Relaxed point defects in GaTa3KAg3O12 (P21/m)

Each is one defect in a periodic cell, named by the atoms that it adds and removes. Nearby atoms may have rearranged, and its site needn't be the most stable one. Unless it was free, the lattice is the bulk crystal's, which may come from another functional.

One O vacancy (Ag12Ga4K4O47Ta12, net moment 5.2 μB), relaxed in PBEsol:
79
Lattice="-7.7007 0 -7.7312 7.7323 -7.7635 -0.0072 -15.4015 -15.5269 -15.4623" pbc="T T T"
O -19.596 -15.826 -21.265
O -18.969 -13.586 -19.686
O -17.334 -15.916 -19.646
Ta -19.251 -15.499 -19.33
Ta -19.251 -11.673 -19.33
O -13.438 -19.784 -19.034
O -15.066 -17.445 -18.98
O -15.748 -15.156 -17.481
O -15.748 -12.016 -17.481
O -11.149 -19.726 -17.405
Ag -13.463 -17.383 -17.393
Ag -13.552 -13.586 -17.372
Ag -9.542 -21.349 -17.305
K -17.257 -9.745 -17.338
O -14.967 -9.897 -15.875
O -11.801 -17.458 -15.846
O -13.398 -15.1 -15.781
O -13.398 -12.072 -15.781
Ga -7.673 -23.213 -15.461
Ga -7.673 -19.486 -15.461
Ta -11.534 -15.515 -15.481
Ga -15.317 -8.113 -15.515
O -9.549 -15.82 -15.184
O -8.056 -21.349 -15.112
O -9.64 -19.061 -15.149
O -11.198 -13.586 -15.116
Ag -9.345 -13.586 -13.81
K -5.815 -21.349 -13.593
Ag -9.497 -17.464 -13.619
O -7.337 -15.82 -13.57
Ag -13.539 -9.738 -13.613
O -7.33 -19.129 -13.481
O -11.895 -11.346 -13.534
O -11.924 -8.094 -13.52
O -7.985 -13.586 -12.078
O -11.201 -5.823 -12.01
O -9.633 -11.256 -11.915
O -9.626 -8.158 -11.879
Ta -7.698 -15.513 -11.633
Ta -7.698 -11.659 -11.633
Ta -11.533 -7.754 -11.579
Ta -7.685 -7.762 -11.576
Ta -11.533 -3.891 -11.579
O -5.74 -15.121 -11.333
O -5.74 -12.051 -11.333
O -4.15 -17.47 -11.219
O -7.365 -9.727 -11.249
O -3.464 -15.247 -9.692
O -3.464 -11.925 -9.692
Ag -5.762 -9.789 -9.662
O -7.975 -7.53 -9.637
Ag -5.93 -5.823 -9.565
O -7.975 -4.115 -9.637
K -9.556 -1.9 -9.607
Ag -1.612 -13.586 -9.098
O -4.1 -9.714 -8.115
O -7.267 -1.748 -8.144
O -5.777 -7.429 -8.014
O -5.777 -4.216 -8.014
Ga -7.617 -3.532 -7.784
Ta -3.833 -11.657 -7.75
Ta -3.842 -7.769 -7.717
Ta -3.842 -3.876 -7.717
O -1.848 -11.352 -7.453
O -1.939 -8.111 -7.418
O -3.584 -5.823 -7.367
Ag -1.796 -9.708 -5.888
K -5.844 -5.823 -5.89
Ag -1.855 -5.823 -5.852
Ag -5.839 -1.907 -5.882
O 0.364 -11.352 -5.839
O -4.224 -3.551 -5.789
O 0.37 -8.043 -5.75
O -0.318 -5.823 -4.168
O -1.925 -3.487 -4.148
Ta 0.015 -3.883 -3.845
O 1.964 -7.388 -3.571
O 3.55 -9.702 -3.488
O 4.253 -7.446 -1.943
